Relaxed point defects in Mg2ZnN2 (I4/mmm)

Each is one defect in a periodic cell, named by the atoms that it adds and removes. Nearby atoms may have rearranged, and its site needn't be the most stable one. Unless it was free, the lattice is the bulk crystal's, which may come from another functional.

One N vacancy (Mg26N25Zn13, charge +2, atomic moments summing to 0.6 μB), loosely relaxed in r2SCAN:
64
Lattice="-7.8194 1.5639 -6.0662 -1.5639 -7.8194 -6.0662 -7.8194 1.5639 6.0662" pbc="T T T"
Mg -6.277 -6.259 -8.152
Mg -9.379 -3.146 -8.153
N -14.063 -4.677 -7.917
N -10.934 -4.71 -7.915
N -7.839 -4.706 -7.918
N -7.803 -1.575 -7.92
Zn -14.142 -4.685 -6.089
Zn -10.988 -4.696 -6.081
Zn -4.727 -4.688 -6.077
Zn -7.825 -4.65 -6.083
Zn -10.948 -1.598 -6.078
Zn -7.814 -1.499 -6.092
Zn -7.825 1.565 -6.017
N -1.571 -4.861 -4.256
N -14.247 -4.681 -4.254
N -7.858 -4.62 -4.252
N -7.815 -1.392 -4.258
N -10.779 1.554 -4.254
N -11.023 -4.73 -4.25
N -4.736 -4.666 -4.24
N -10.976 -1.609 -4.24
N -4.649 -1.588 -4.24
N -14.049 -1.518 -4.239
Mg -6.273 -6.21 -3.974
Mg -12.524 -3.118 -3.975
Mg -9.435 -3.146 -3.974
Mg -6.248 -3.118 -3.974
Mg -3.137 -3.137 -3.976
Mg -12.499 -0.011 -3.975
Mg -3.264 -6.127 -3.948
Mg -15.512 -2.989 -3.949
Mg -9.512 -0.138 -3.948
Mg -6.121 -0.128 -3.947
Mg -10.975 -4.701 -2.096
Mg -7.831 -4.666 -2.097
Mg -4.723 -4.669 -2.07
Mg -10.971 -1.595 -2.07
Mg -4.661 -1.586 -2.071
Mg -1.552 -1.588 -2.096
Mg -14.052 -1.533 -2.069
Mg -7.825 -1.544 -2.089
Mg -14.047 1.575 -2.095
Mg -10.927 1.568 -2.086
N -9.399 -3.116 -1.852
N -9.364 0.014 -1.851
N -3.14 -0.014 -1.85
Mg -7.82 1.564 -1.886
N -3.117 -3.154 -1.841
N -12.54 -3.137 -1.84
N -6.266 -3.101 -1.839
N -12.482 0.008 -1.84
N -6.269 0.018 -1.848
Zn -9.39 -3.191 -0.024
Zn -6.255 -3.092 -0.01
Zn -12.477 -0.002 -0.011
Zn -9.38 -0.04 -0.016
Zn -6.217 0.005 -0.013
Zn -3.062 -0.006 -0.023
N -9.346 -0.07 1.815
N -6.181 0.04 1.817
Mg -7.769 -1.545 2.091
Mg -10.931 1.519 2.092
Mg -7.82 1.565 2.07
N -7.819 1.564 4.245

One Zn vacancy (Mg26N26Zn12, charge -1, atomic moments summing to 0.7 μB), loosely relaxed in r2SCAN:
64
Lattice="-7.8194 1.5639 -6.0662 -1.5639 -7.8194 -6.0662 -7.8194 1.5639 6.0662" pbc="T T T"
Mg -6.25 -6.255 -8.162
Mg -9.382 -3.123 -8.162
Mg -9.384 -6.254 -8.098
N -14.075 -4.695 -7.894
N -10.95 -4.686 -7.89
N -7.814 -4.689 -7.889
N -7.822 -1.564 -7.894
Zn -14.096 -4.694 -6.064
Zn -10.959 -4.678 -6.063
Zn -7.809 -4.681 -6.063
Zn -4.688 -4.69 -6.064
Zn -10.948 -1.559 -6.065
Zn -7.823 -1.539 -6.064
N -14.074 -4.694 -4.234
N -10.951 -4.686 -4.237
N -7.814 -4.689 -4.237
N -4.69 -4.688 -4.234
N -14.074 -1.565 -4.234
N -10.95 -1.56 -4.235
N -7.823 -1.565 -4.233
N -4.695 -1.565 -4.234
N -7.819 1.564 -4.116
Mg -6.25 -6.256 -3.966
Mg -3.079 -6.3 -3.994
Mg -15.686 -3.174 -3.993
Mg -12.514 -3.135 -3.963
Mg -9.382 -3.123 -3.966
Mg -6.265 -3.126 -3.964
Mg -3.119 -3.128 -3.964
Mg -12.509 0.009 -3.963
Mg -9.336 0.048 -3.993
Mg -6.305 0.046 -3.994
Mg -10.898 -4.736 -2.066
Mg -7.868 -4.738 -2.068
Mg -4.694 -4.699 -2.1
Mg -14.085 -1.562 -2.1
Mg -10.938 -1.563 -2.1
Mg -7.822 -1.566 -2.096
Mg -4.69 -1.554 -2.1
Mg -1.517 -1.515 -2.068
Mg -14.125 1.611 -2.067
Mg -10.954 1.565 -2.097
N -9.384 -6.254 -1.946
N -12.509 -3.125 -1.829
N -9.381 -3.125 -1.828
N -6.254 -3.13 -1.828
N -3.13 -3.125 -1.829
N -12.514 -0.002 -1.828
N -9.389 -0.001 -1.823
N -6.253 -0.004 -1.824
N -3.13 0.005 -1.829
Zn -9.381 -3.149 0.003
Zn -6.256 -3.129 0.002
Zn -12.516 0 0.002
Zn -9.394 -0.01 0.003
Zn -6.245 -0.011 0.002
Zn -3.108 0.005 0.002
N -9.382 -3.125 1.833
N -9.39 -0.001 1.829
N -6.254 -0.004 1.829
N -3.129 0.005 1.832
Mg -7.82 1.564 2.036
Mg -7.822 -1.567 2.1
Mg -10.954 1.565 2.099

One interstitial N atom (Mg26N27Zn13, charge -1), loosely relaxed in r2SCAN:
66
Lattice="-7.8194 1.5639 -6.0662 -1.5639 -7.8194 -6.0662 -7.8194 1.5639 6.0662" pbc="T T T"
N -8.939 -6.305 -11.086
Mg -6.231 -6.272 -8.137
Mg -9.36 -3.143 -8.142
N -14.089 -4.701 -7.87
N -10.952 -4.689 -7.872
N -7.774 -4.681 -7.864
N -7.811 -1.568 -7.905
Zn -4.664 -4.728 -6.055
Zn -11.006 -4.632 -6.069
Zn -7.716 -4.608 -6.057
Zn -10.898 -1.548 -6.065
Zn -7.826 -1.432 -6.055
Zn -14.186 -4.696 -6.022
N -10.959 -4.677 -4.27
N -7.785 -4.664 -4.25
N -1.555 -4.763 -4.212
N -14.047 -4.7 -4.173
N -4.681 -4.712 -4.215
N -14.065 -1.567 -4.225
N -10.939 -1.564 -4.227
N -4.687 -1.583 -4.228
N -7.818 -1.523 -4.205
N -10.86 1.559 -4.212
Mg -6.236 -6.26 -3.966
Mg -3.129 -3.174 -3.979
Mg -12.524 -3.124 -3.975
Mg -9.352 -3.115 -3.979
Mg -6.249 -3.121 -3.969
Mg -12.48 -0.009 -3.968
Mg -3.125 -6.249 -3.917
Mg -15.586 -3.119 -3.936
Mg -9.383 -0.025 -3.919
Mg -6.205 -0.038 -3.932
N -7.802 1.556 -3.779
Mg -10.952 -4.663 -2.19
Mg -1.558 -1.6 -2.176
Mg -7.844 -4.725 -2.129
Mg -4.71 -4.695 -2.065
Mg -10.94 -1.589 -2.073
Mg -7.814 -1.576 -2.072
Mg -4.659 -1.584 -2.073
Mg -14.055 -1.543 -2.066
Mg -14.096 1.587 -2.125
Mg -10.942 1.562 -2.059
N -3.128 -0.014 -1.86
Mg -7.789 1.548 -1.85
N -12.488 -3.126 -1.827
N -9.372 -3.135 -1.844
N -6.25 -3.141 -1.83
N -3.118 -3.144 -1.834
N -12.505 0 -1.834
N -9.393 -0.019 -1.801
N -6.222 -0.034 -1.792
Zn -9.384 -3.289 0.004
Zn -6.276 -3.153 0.003
Zn -9.443 -0.111 0.002
Zn -6.138 -0.075 0.015
Zn -12.523 0.002 0.001
Zn -2.964 -0.001 -0.003
N -9.393 -0.06 1.805
N -6.195 -0.019 1.822
Mg -7.808 1.557 1.933
Mg -7.805 -1.588 2.088
Mg -10.951 1.561 2.085
N -7.788 1.554 3.886
Zn -8.276 1.604 5.601

One interstitial N atom (Mg26N27Zn13, charge -3), relaxed in r2SCAN:
66
Lattice="-7.8194 1.5639 -6.0662 -1.5639 -7.8194 -6.0662 -7.8194 1.5639 6.0662" pbc="T T T"
N -9.32 -6.203 -10.241
Mg -6.241 -6.271 -8.162
Mg -9.382 -3.103 -8.174
N -14.056 -4.687 -7.896
N -10.932 -4.702 -7.894
N -7.811 -4.706 -7.893
Zn -14.108 -4.652 -6.069
Zn -10.946 -4.655 -6.069
Zn -7.803 -4.656 -6.069
Zn -4.704 -4.735 -6.07
Zn -10.822 -1.428 -6.069
Zn -7.96 -1.43 -6.069
N -9.385 -0.005 -6.069
Zn -7.953 1.42 -6.069
N -14.057 -4.686 -4.242
N -10.932 -4.702 -4.243
N -7.811 -4.706 -4.245
N -4.698 -4.683 -4.246
N -14.092 -1.574 -4.242
N -11.009 -1.622 -4.174
N -7.757 -1.63 -4.176
N -4.684 -1.556 -4.245
Mg -9.383 -0.004 -4.057
Mg -6.241 -6.272 -3.976
Mg -3.128 -6.287 -3.965
Mg -15.653 -3.146 -3.978
Mg -12.496 -3.116 -3.978
Mg -9.381 -3.102 -3.966
Mg -6.268 -3.119 -3.977
Mg -3.131 -3.131 -3.97
Mg -12.483 -0.002 -3.965
Mg -6.282 -0.004 -3.967
Mg -10.947 -4.724 -2.106
Mg -7.833 -4.71 -2.093
Mg -4.677 -4.681 -2.094
Mg -14.087 -1.554 -2.095
Mg -10.95 -1.566 -2.102
Mg -7.817 -1.572 -2.104
Mg -4.664 -1.566 -2.105
Mg -14.101 1.56 -2.105
Mg -10.946 1.565 -2.105
Mg -7.814 1.561 -2.104
Mg -1.563 -1.567 -2.014
N -9.32 -6.204 -1.897
N -3.191 -3.187 -1.898
N -15.577 -0.066 -1.895
N -3.188 0.059 -1.897
N -12.517 -3.119 -1.828
N -9.397 -3.125 -1.829
N -6.272 -3.14 -1.83
N -12.502 0.007 -1.826
N -9.381 -0.003 -1.829
N -6.261 -0.014 -1.828
Zn -9.383 -3.175 -0.004
Zn -6.219 -3.17 -0.003
Zn -2.986 -0.138 -0.004
Zn -12.542 -0.001 -0.003
Zn -9.379 0 -0.002
Zn -6.225 -0.009 -0.004
N -9.397 -3.124 1.821
N -9.382 -0.003 1.826
N -6.262 -0.014 1.821
N -3.187 0.059 1.889
Mg -7.818 -1.572 2.099
Mg -10.947 1.566 2.098
Mg -7.814 1.56 2.098

N in place of one Zn atom (Mg26N27Zn12, charge -1), loosely relaxed in r2SCAN:
65
Lattice="-7.8194 1.5639 -6.0662 -1.5639 -7.8194 -6.0662 -7.8194 1.5639 6.0662" pbc="T T T"
N -8.662 -6.258 -11.323
Mg -6.272 -6.259 -8.176
Mg -9.386 -3.123 -8.175
N -14.095 -4.693 -7.895
N -10.955 -4.7 -7.919
N -7.845 -4.7 -7.948
N -7.823 -1.582 -7.923
Zn -10.992 -4.675 -6.093
Zn -7.818 -4.652 -6.113
Zn -4.71 -4.696 -6.067
Zn -10.948 -1.577 -6.074
Zn -7.806 -1.478 -6.088
Zn -14.246 -4.691 -6.044
N -10.972 -4.682 -4.273
N -7.823 -4.665 -4.285
N -4.686 -1.597 -4.25
N -7.842 -1.523 -4.253
N -14.06 -4.696 -4.191
N -4.72 -4.691 -4.232
N -10.97 -1.574 -4.238
N -14.065 -1.54 -4.243
N -7.855 1.563 -4.242
Mg -9.393 -6.25 -4.027
Mg -6.292 -6.237 -3.968
Mg -3.182 -6.174 -3.961
Mg -12.515 -3.15 -3.975
Mg -9.388 -3.144 -3.985
Mg -6.286 -3.147 -3.973
Mg -3.125 -3.128 -3.98
Mg -15.57 -3.035 -4.022
Mg -9.439 -0.08 -3.963
Mg -6.189 -0.096 -4.023
Mg -12.522 0.007 -3.978
Mg -10.894 -4.766 -2.078
Mg -4.741 -4.698 -2.084
Mg -10.959 -1.588 -2.088
Mg -7.832 -1.564 -2.114
Mg -4.686 -1.578 -2.102
Mg -14.075 -1.539 -2.099
Mg -1.507 -1.496 -2.082
Mg -10.967 1.575 -2.103
Mg -7.931 -4.776 -2.043
Mg -7.843 1.564 -2.043
Mg -14.173 1.653 -2.045
N -9.395 -3.108 -1.851
N -12.506 -0.001 -1.852
N -9.39 0.015 -1.853
N -6.292 0.01 -1.884
N -12.525 -3.132 -1.827
N -6.267 -3.115 -1.843
N -3.134 -3.137 -1.836
N -3.177 -0.01 -1.848
Zn -6.228 -0.011 -0.051
Zn -9.37 -3.217 -0.019
Zn -6.283 -3.142 -0.016
Zn -12.524 0.015 -0.023
Zn -9.41 -0.042 -0.026
Zn -3.072 -0.004 -0.026
N -9.401 -3.168 1.817
N -9.396 -0.025 1.796
N -6.21 -0.002 1.777
N -3.02 0.001 1.804
Mg -7.816 -1.538 2.078
Mg -10.948 1.569 2.08
N -7.871 1.562 4.085

Mg in place of one N atom (Mg27N25Zn13, charge +5), loosely relaxed in r2SCAN:
65
Lattice="-7.8194 1.5639 -6.0662 -1.5639 -7.8194 -6.0662 -7.8194 1.5639 6.0662" pbc="T T T"
Mg -9.307 -3.093 -8.167
Mg -6.265 -6.207 -8.138
N -10.759 -4.93 -7.921
N -7.67 -4.504 -7.794
Mg -9.009 -5.827 -7.191
Zn -11.018 -1.75 -6.169
Zn -7.716 -1.358 -6.2
Zn -11.115 -4.748 -6.091
Zn -4.727 -4.739 -6.094
Zn -14.17 -4.648 -6.095
Zn -7.582 -4.186 -5.98
Zn -8.148 1.228 -5.962
N -7.765 -0.436 -4.609
N -9.794 1.541 -4.599
N -11.076 -4.826 -4.256
N -1.538 -4.846 -4.258
N -14.262 -4.615 -4.255
N -11.1 -1.772 -4.338
N -4.648 -1.641 -4.268
N -14.086 -1.519 -4.269
N -4.764 -4.729 -4.246
N -7.873 -4.445 -4.199
Mg -9.735 -0.433 -4.155
Mg -6.414 -6.033 -3.97
Mg -12.613 -3.203 -3.99
Mg -3.092 -3.164 -4.045
Mg -12.653 -0.123 -3.987
Mg -3.204 -5.988 -3.948
Mg -9.645 -3.367 -3.936
Mg -6.113 -3.155 -3.922
Mg -15.49 -2.937 -3.922
Mg -5.924 -0.076 -3.937
Mg -8.302 1.009 -3.098
Mg -4.761 -4.667 -2.087
Mg -11.026 -1.679 -2.066
Mg -4.568 -1.695 -2.091
Mg -1.548 -1.64 -2.141
Mg -14.027 -1.481 -2.09
Mg -10.94 1.51 -2.051
Mg -14.04 1.603 -2.115
Mg -11.009 -4.771 -2.048
Mg -7.907 -4.656 -2.034
Mg -7.895 -1.564 -2.016
N -9.546 -0.174 -1.988
N -6.198 -6.216 -1.864
N -3.109 -3.25 -1.917
N -12.51 -3.177 -1.852
N -9.417 -3.158 -1.861
N -6.26 -2.988 -1.856
N -3.287 -0.065 -1.879
N -15.615 0.013 -1.948
N -12.505 0.027 -1.89
N -6.543 0.275 -1.884
Zn -9.43 -0.097 -0.13
Zn -12.499 -0.027 -0.052
Zn -6.141 -0.031 -0.079
Zn -2.997 0.001 -0.07
Zn -9.402 -3.241 -0.032
Zn -6.265 -3.067 -0.029
N -9.322 -0.086 1.717
N -6.011 0.082 1.749
Mg -7.812 -1.593 2.026
Mg -10.922 1.462 2.06
Mg -7.881 1.515 2.104
N -7.851 1.538 4.284

Mg in place of one N atom (Mg27N25Zn13, charge +4, atomic moments summing to 0.6 μB), loosely relaxed in r2SCAN:
65
Lattice="-7.8194 1.5639 -6.0662 -1.5639 -7.8194 -6.0662 -7.8194 1.5639 6.0662" pbc="T T T"
Mg -6.295 -6.253 -8.1
Mg -9.39 -3.18 -8.122
N -7.896 -4.749 -7.948
N -7.795 -1.694 -7.93
N -11.042 -4.728 -7.839
Zn -7.864 -4.589 -6.119
Zn -7.785 -1.522 -6.115
Zn -11.015 -4.766 -6.003
Zn -13.797 -4.707 -5.997
Zn -4.758 -4.743 -6.002
Zn -10.969 -1.63 -6.024
Mg -8.517 1.013 -5.551
N -7.831 -0.71 -4.463
N -10.264 1.486 -4.383
N -7.843 -4.402 -4.298
N -4.633 -1.601 -4.271
N -14.084 -1.539 -4.266
N -10.993 -4.832 -4.166
N -1.618 -4.84 -4.22
N -14.085 -4.688 -4.176
N -4.784 -4.718 -4.162
N -11.039 -1.702 -4.179
Mg -9.626 -3.283 -3.951
Mg -3.121 -3.164 -3.954
Mg -6.092 -3.08 -4.032
Mg -15.527 -3.018 -3.986
Mg -12.596 -0.104 -3.96
Mg -3.273 -6.054 -3.868
Mg -6.429 -6.049 -3.914
Mg -12.552 -3.169 -3.906
Mg -5.995 -0.041 -3.925
Mg -9.652 -0.33 -3.731
Mg -7.719 -4.232 -2.288
Mg -1.617 -1.708 -2.054
Mg -14.09 -1.588 -2.06
Mg -7.773 -1.421 -2.053
Mg -14.09 1.46 -2.086
Mg -10.854 1.494 -2.1
Mg -11.013 -4.79 -1.987
Mg -4.73 -4.614 -2.019
Mg -11.029 -1.675 -1.952
Mg -4.661 -1.566 -2.035
N -9.409 -3.138 -1.855
N -6.223 -2.952 -1.894
N -12.46 0.057 -1.876
Mg -7.85 1.536 -1.854
N -3.132 -3.181 -1.786
N -12.567 -3.141 -1.755
N -3.228 -0.025 -1.818
N -6.28 0.057 -1.813
N -6.488 -6.059 -1.727
N -9.391 -0.046 -1.736
Zn -8.193 -5.736 -0.524
Zn -9.358 -3.286 -0.004
Zn -6.295 -3.082 -0.042
Zn -12.45 0.033 -0.04
Zn -6.193 0.048 0.021
Zn -3.213 0.008 0.002
Zn -9.396 -0.097 0.085
N -9.34 -0.11 1.907
N -6.117 0.102 1.859
Mg -7.846 -1.643 2.104
Mg -10.914 1.483 2.156
Mg -7.885 1.477 2.179
N -8.04 1.336 4.527

Zn in place of one N atom (Mg26N25Zn14, charge +1, atomic moments summing to 0.9 μB), loosely relaxed in r2SCAN:
65
Lattice="-7.8194 1.5639 -6.0662 -1.5639 -7.8194 -6.0662 -7.8194 1.5639 6.0662" pbc="T T T"
Mg -6.274 -6.265 -8.129
Mg -9.377 -3.112 -8.115
Mg -9.381 -6.254 -7.938
N -14.063 -4.684 -7.917
N -10.969 -4.662 -7.861
N -7.851 -4.692 -7.908
N -7.805 -1.567 -7.9
Zn -14.127 -4.707 -6.055
Zn -7.832 -4.622 -6.084
Zn -11.002 -1.591 -6.074
Zn -7.801 -1.41 -6.06
Zn -11.035 -4.66 -6.045
Zn -4.769 -4.695 -6.039
Zn -8.299 1.531 -4.473
N -7.881 -4.602 -4.262
N -10.306 1.538 -4.283
N -1.628 -4.751 -4.204
N -14.114 -4.692 -4.193
N -11.01 -4.716 -4.229
N -4.83 -4.635 -4.2
N -11.082 -1.655 -4.229
N -14.14 -1.557 -4.219
N -4.671 -1.569 -4.246
N -7.859 -1.466 -4.205
Mg -9.41 -6.247 -4.074
Mg -12.571 -3.178 -3.95
Mg -9.467 -3.194 -3.969
Mg -15.575 -3.065 -3.972
Mg -6.288 -3.059 -3.977
Mg -3.146 -3.075 -3.969
Mg -12.607 -0.147 -3.966
Mg -6.14 -0.065 -3.969
Mg -6.389 -6.097 -3.949
Mg -3.324 -5.896 -3.82
Mg -9.596 -0.392 -3.811
Mg -14.019 1.529 -2.16
Mg -10.949 -4.737 -2.096
Mg -7.86 -4.604 -2.129
Mg -14.109 -1.562 -2.055
Mg -4.675 -1.565 -2.057
Mg -1.52 -1.553 -2.105
Mg -10.891 1.561 -2.103
Mg -4.793 -4.616 -2.007
Mg -11.043 -1.659 -1.978
Mg -7.818 -1.545 -2.05
N -12.477 -0.008 -1.872
N -12.564 -3.153 -1.798
N -9.436 -3.117 -1.837
N -6.291 -3.084 -1.832
N -3.139 -3.126 -1.834
N -9.393 -0.025 -1.798
N -6.264 0.011 -1.84
N -3.137 -0.016 -1.823
Zn -8.82 -6.255 -0.346
Zn -9.401 -3.249 0.008
Zn -6.337 -3.145 0.005
Zn -9.415 -0.075 0.017
Zn -12.508 0.049 -0.027
Zn -6.142 -0.025 -0.018
Zn -2.97 -0.021 -0.006
N -9.345 -0.051 1.829
N -6.053 0.004 1.799
Mg -7.846 -1.591 2.103
Mg -10.951 1.56 2.099
N -7.821 1.56 3.995
